Relaxed surfaces of La4Mg3Ir2 (P2/m)

Miller indices refer to the conventional cell with roughly a = 7.9 Å, b = 4.0 Å, c = 8.5 Å, beta = 106.5°. A slab's termination, or an adsorbate's site, needn't be the most stable one. Unless it was free, the lattice is the bulk crystal's, which may come from another functional.

A (100) slab (8 Ir, 16 La and 12 Mg atoms), relaxed in r2SCAN:
36
Lattice="3.9641 0 0 0 17.0502 0 0 0 30.5855" pbc="T T F"
La 0 2.182 8.31
Mg 1.982 16.228 8.288
La 0 11.006 8.456
Mg 1.982 4.587 10.044
Ir 1.982 1.777 10.118
Mg 1.982 13.443 10.08
Ir 1.982 10.693 10.252
La 0 7.899 10.794
La 0 16.42 11
La 0 2.774 12.291
La 0 11.354 12.296
Ir 1.982 8.84 12.654
Ir 1.982 0.539 12.943
Mg 1.982 5.887 12.933
Mg 1.982 14.458 13.059
La 0 8.112 14.598
La 0 16.729 14.769
Mg 1.982 2.296 15.258
Mg 1.982 10.735 15.328
La 0 13.352 15.816
La 0 4.919 15.988
Mg 1.982 15.623 17.527
Ir 1.982 12.492 17.643
Mg 1.982 7.143 17.652
Ir 1.982 4.191 17.931
La 0 1.676 18.289
La 0 10.257 18.294
La 0 13.661 19.585
La 0 5.131 19.792
Ir 1.982 2.338 20.334
Mg 1.982 8.443 20.542
Ir 1.982 11.254 20.467
Mg 1.982 16.638 20.506
La 0 2.025 22.129
La 0 10.849 22.276
Mg 1.982 13.853 22.297

A (100) slab with H added as an adsorbate (1 H, 16 Ir, 32 La and 24 Mg atoms), relaxed in r2SCAN with the first 38 atoms held:
73
Lattice="7.9282 0 0 0 17.0502 0 0 0 30.5855" pbc="T T F"
Mg 1.982 16.228 7.038
Mg 5.946 16.228 7.038
La 0 2.182 7.06
La 3.964 2.182 7.06
La 0 11.006 7.206
La 3.964 11.006 7.206
Mg 1.982 4.587 8.794
Mg 5.946 4.587 8.794
Mg 1.982 13.443 8.83
Mg 5.946 13.443 8.83
Ir 1.982 1.777 8.868
Ir 5.946 1.777 8.868
Ir 1.982 10.693 9.002
Ir 5.946 10.693 9.002
La 0 7.899 9.544
La 3.964 7.899 9.544
La 0 16.42 9.75
La 3.964 16.42 9.75
La 0 2.774 11.041
La 3.964 2.774 11.041
La 0 11.354 11.046
La 3.964 11.354 11.046
Ir 1.982 8.84 11.404
Ir 5.946 8.84 11.404
Ir 1.982 0.539 11.693
Ir 5.946 0.539 11.693
Mg 1.982 5.887 11.683
Mg 5.946 5.887 11.683
Mg 1.982 14.458 11.809
Mg 5.946 14.458 11.809
La 0 8.112 13.348
La 3.964 8.112 13.348
La 0 16.729 13.519
La 3.964 16.729 13.519
Mg 1.982 2.296 14.008
Mg 5.946 2.296 14.008
Mg 1.982 10.735 14.078
Mg 5.946 10.735 14.078
La 0.008 13.36 14.57
La 3.956 13.36 14.57
La 3.968 4.926 14.769
La 7.925 4.926 14.769
Mg 1.982 15.631 16.293
Mg 5.946 15.623 16.278
Mg 1.982 7.143 16.414
Mg 5.946 7.153 16.447
Ir 1.982 12.461 16.379
Ir 5.946 12.514 16.378
Ir 1.982 4.206 16.71
Ir 5.946 4.224 16.724
La 3.993 10.254 17.043
La 7.899 10.254 17.043
La 0 1.677 17.057
La 3.964 1.677 17.057
La 3.967 13.666 18.333
La 7.925 13.666 18.333
La 0.004 5.138 18.569
La 3.96 5.138 18.569
Ir 1.982 2.339 19.093
Ir 5.946 2.343 19.096
Ir 1.982 11.19 19.096
Mg 1.982 8.433 19.296
Ir 5.946 11.332 19.254
Mg 1.982 16.635 19.282
Mg 5.946 16.645 19.266
Mg 5.946 8.519 19.362
La 3.966 2.033 20.896
La 7.927 2.033 20.896
Mg 5.946 13.817 20.989
La 0.107 10.917 21.055
La 3.857 10.917 21.055
Mg 1.982 13.714 21.145
H 1.982 12.104 22.292

A (100) slab with H added as an adsorbate (1 H, 16 Ir, 32 La and 24 Mg atoms), relaxed in r2SCAN with the first 38 atoms held:
73
Lattice="7.9282 0 0 0 17.0502 0 0 0 30.5855" pbc="T T F"
Mg 1.982 16.228 7.038
Mg 5.946 16.228 7.038
La 0 2.182 7.06
La 3.964 2.182 7.06
La 0 11.006 7.206
La 3.964 11.006 7.206
Mg 1.982 4.587 8.794
Mg 5.946 4.587 8.794
Mg 1.982 13.443 8.83
Mg 5.946 13.443 8.83
Ir 1.982 1.777 8.868
Ir 5.946 1.777 8.868
Ir 1.982 10.693 9.002
Ir 5.946 10.693 9.002
La 0 7.899 9.544
La 3.964 7.899 9.544
La 0 16.42 9.75
La 3.964 16.42 9.75
La 0 2.774 11.041
La 3.964 2.774 11.041
La 0 11.354 11.046
La 3.964 11.354 11.046
Ir 1.982 8.84 11.404
Ir 5.946 8.84 11.404
Ir 1.982 0.539 11.693
Ir 5.946 0.539 11.693
Mg 1.982 5.887 11.683
Mg 5.946 5.887 11.683
Mg 1.982 14.458 11.809
Mg 5.946 14.458 11.809
La 0 8.112 13.348
La 3.964 8.112 13.348
La 0 16.729 13.519
La 3.964 16.729 13.519
Mg 1.982 2.296 14.008
Mg 5.946 2.296 14.008
Mg 1.982 10.735 14.078
Mg 5.946 10.735 14.078
La 3.968 13.352 14.601
La 7.925 13.355 14.604
La 3.966 4.925 14.73
La 7.925 4.917 14.733
Mg 1.987 15.64 16.24
Mg 5.941 15.583 16.33
Mg 1.974 7.142 16.385
Mg 5.954 7.151 16.401
Ir 1.981 12.453 16.413
Ir 5.946 12.587 16.429
Ir 1.982 4.17 16.633
Ir 5.945 4.203 16.681
La 3.965 1.679 17.032
La 7.925 1.658 17.038
La 0 10.28 17.055
La 3.962 10.275 17.057
La 0.052 13.683 18.423
La 3.91 13.677 18.418
La 0.01 5.115 18.537
La 3.956 5.139 18.52
Ir 1.974 2.361 19.083
Ir 5.947 2.362 19.082
Ir 1.98 11.158 19.241
Mg 2.027 16.702 19.198
Mg 1.973 8.382 19.265
Mg 5.952 8.429 19.265
Ir 5.944 11.32 19.262
Mg 5.905 16.661 19.296
H 1.984 14.757 19.556
La 7.915 2.031 20.886
La 3.969 2.093 20.883
La 3.972 10.743 21.041
La 7.917 10.753 21.042
Mg 5.938 13.762 21.077
Mg 1.991 13.597 21.168

A (100) slab with H added as an adsorbate (1 H, 16 Ir, 32 La and 24 Mg atoms), relaxed in r2SCAN with the first 38 atoms held:
73
Lattice="7.9282 0 0 0 17.0502 0 0 0 30.5855" pbc="T T F"
Mg 1.982 16.228 7.038
Mg 5.946 16.228 7.038
La 0 2.182 7.06
La 3.964 2.182 7.06
La 0 11.006 7.206
La 3.964 11.006 7.206
Mg 1.982 4.587 8.794
Mg 5.946 4.587 8.794
Mg 1.982 13.443 8.83
Mg 5.946 13.443 8.83
Ir 1.982 1.777 8.868
Ir 5.946 1.777 8.868
Ir 1.982 10.693 9.002
Ir 5.946 10.693 9.002
La 0 7.899 9.544
La 3.964 7.899 9.544
La 0 16.42 9.75
La 3.964 16.42 9.75
La 0 2.774 11.041
La 3.964 2.774 11.041
La 0 11.354 11.046
La 3.964 11.354 11.046
Ir 1.982 8.84 11.404
Ir 5.946 8.84 11.404
Ir 1.982 0.539 11.693
Ir 5.946 0.539 11.693
Mg 1.982 5.887 11.683
Mg 5.946 5.887 11.683
Mg 1.982 14.458 11.809
Mg 5.946 14.458 11.809
La 0 8.112 13.348
La 3.964 8.112 13.348
La 0 16.729 13.519
La 3.964 16.729 13.519
Mg 1.982 2.296 14.008
Mg 5.946 2.296 14.008
Mg 1.982 10.735 14.078
Mg 5.946 10.735 14.078
La 3.964 13.314 14.534
La 0 13.386 14.603
La 0 4.849 14.824
La 3.964 4.985 14.778
Mg 2.114 15.595 16.216
Mg 5.815 15.595 16.216
Ir 1.98 12.524 16.394
Ir 5.948 12.524 16.394
Mg 1.889 7.138 16.473
Mg 6.039 7.138 16.473
Ir 1.992 4.251 16.74
Ir 5.937 4.251 16.74
La 3.964 1.764 17.011
La 0 1.486 17.086
La 3.964 10.238 17.054
La 0 10.389 17.075
La 3.964 13.644 18.322
La 0 13.933 18.411
La 3.964 5.215 18.55
La 0 4.949 18.706
Ir 1.964 2.346 19.061
Ir 5.964 2.346 19.061
H 0 16.604 19.098
Mg 2.193 16.628 19.14
Mg 5.735 16.628 19.14
Ir 1.976 11.277 19.195
Ir 5.952 11.277 19.195
Mg 1.87 8.501 19.333
Mg 6.058 8.501 19.333
La 0 1.416 20.773
La 3.964 2.115 20.846
La 3.964 10.905 21.011
La 0 11.062 21.028
Mg 2.171 14.013 21.099
Mg 5.757 14.013 21.099

A (100) slab with H added as an adsorbate (1 H, 16 Ir, 32 La and 24 Mg atoms), relaxed in r2SCAN with the first 38 atoms held:
73
Lattice="7.9282 0 0 0 17.0502 0 0 0 30.5855" pbc="T T F"
Mg 1.982 16.228 7.038
Mg 5.946 16.228 7.038
La 0 2.182 7.06
La 3.964 2.182 7.06
La 0 11.006 7.206
La 3.964 11.006 7.206
Mg 1.982 4.587 8.794
Mg 5.946 4.587 8.794
Mg 1.982 13.443 8.83
Mg 5.946 13.443 8.83
Ir 1.982 1.777 8.868
Ir 5.946 1.777 8.868
Ir 1.982 10.693 9.002
Ir 5.946 10.693 9.002
La 0 7.899 9.544
La 3.964 7.899 9.544
La 0 16.42 9.75
La 3.964 16.42 9.75
La 0 2.774 11.041
La 3.964 2.774 11.041
La 0 11.354 11.046
La 3.964 11.354 11.046
Ir 1.982 8.84 11.404
Ir 5.946 8.84 11.404
Ir 1.982 0.539 11.693
Ir 5.946 0.539 11.693
Mg 1.982 5.887 11.683
Mg 5.946 5.887 11.683
Mg 1.982 14.458 11.809
Mg 5.946 14.458 11.809
La 0 8.112 13.348
La 3.964 8.112 13.348
La 0 16.729 13.519
La 3.964 16.729 13.519
Mg 1.982 2.296 14.008
Mg 5.946 2.296 14.008
Mg 1.982 10.735 14.078
Mg 5.946 10.735 14.078
La 3.964 13.334 14.565
La 0 13.377 14.576
La 0 4.891 14.73
La 3.964 4.972 14.738
Mg 2.029 15.59 16.281
Mg 5.9 15.59 16.281
Ir 1.994 12.521 16.404
Ir 5.934 12.521 16.404
Mg 1.882 7.123 16.456
Mg 6.046 7.123 16.456
Ir 1.984 4.161 16.651
Ir 5.944 4.161 16.651
La 0 10.311 16.949
La 0 1.585 17.034
La 3.964 1.711 17.02
La 3.964 10.157 17.13
La 0 13.667 18.338
La 3.964 13.634 18.378
La 3.964 5.174 18.484
La 0 4.991 18.573
Ir 1.955 2.32 19.071
Ir 5.973 2.32 19.071
Ir 1.968 11.2 19.159
Ir 5.961 11.2 19.159
Mg 2.095 16.632 19.243
Mg 5.834 16.632 19.243
Mg 1.728 8.428 19.335
Mg 6.2 8.428 19.335
H 0 8.453 20.488
La 0 1.834 20.887
La 3.964 2.127 20.853
La 0 10.826 21.021
La 3.964 10.864 20.965
Mg 1.954 13.913 21.104
Mg 5.974 13.913 21.104

A (100) slab with CH3 added as an adsorbate (1 C, 3 H, 16 Ir, 32 La and 24 Mg atoms), relaxed in r2SCAN with the first 38 atoms held:
76
Lattice="7.9282 0 0 0 17.0502 0 0 0 30.5855" pbc="T T F"
Mg 1.982 16.228 7.038
Mg 5.946 16.228 7.038
La 0 2.182 7.06
La 3.964 2.182 7.06
La 0 11.006 7.206
La 3.964 11.006 7.206
Mg 1.982 4.587 8.794
Mg 5.946 4.587 8.794
Mg 1.982 13.443 8.83
Mg 5.946 13.443 8.83
Ir 1.982 1.777 8.868
Ir 5.946 1.777 8.868
Ir 1.982 10.693 9.002
Ir 5.946 10.693 9.002
La 0 7.899 9.544
La 3.964 7.899 9.544
La 0 16.42 9.75
La 3.964 16.42 9.75
La 0 2.774 11.041
La 3.964 2.774 11.041
La 0 11.354 11.046
La 3.964 11.354 11.046
Ir 1.982 8.84 11.404
Ir 5.946 8.84 11.404
Ir 1.982 0.539 11.693
Ir 5.946 0.539 11.693
Mg 1.982 5.887 11.683
Mg 5.946 5.887 11.683
Mg 1.982 14.458 11.809
Mg 5.946 14.458 11.809
La 0 8.112 13.348
La 3.964 8.112 13.348
La 0 16.729 13.519
La 3.964 16.729 13.519
Mg 1.982 2.296 14.008
Mg 5.946 2.296 14.008
Mg 1.982 10.735 14.078
Mg 5.946 10.735 14.078
La 0 13.358 14.578
La 3.964 13.355 14.576
La 3.972 4.936 14.759
La 7.923 4.929 14.762
Mg 1.986 15.627 16.3
Mg 5.941 15.624 16.277
Mg 1.976 7.171 16.406
Mg 5.954 7.165 16.417
Ir 1.981 12.521 16.401
Ir 5.946 12.507 16.395
Ir 1.984 4.242 16.697
Ir 5.946 4.247 16.732
La 0.048 1.677 17.075
La 3.918 1.693 17.071
La 0.001 10.275 17.053
La 3.963 10.27 17.054
La 3.964 13.67 18.352
La 7.927 13.676 18.355
La 3.954 5.182 18.544
La 0.014 5.158 18.558
Ir 5.947 2.345 19.017
Ir 1.977 2.319 19.088
Ir 1.981 11.293 19.249
Ir 5.946 11.286 19.239
Mg 5.926 16.64 19.222
Mg 1.976 8.472 19.299
Mg 5.952 8.469 19.299
Mg 1.999 16.657 19.344
La 4.08 2.09 20.945
La 7.804 2.04 20.954
La 3.968 10.851 21.046
La 7.923 10.858 21.048
Mg 1.989 13.83 21.057
Mg 5.938 13.862 21.057
C 5.99 2.082 22.963
H 6.5 3.023 23.244
H 6.622 1.264 23.354
H 5.112 2.056 23.629
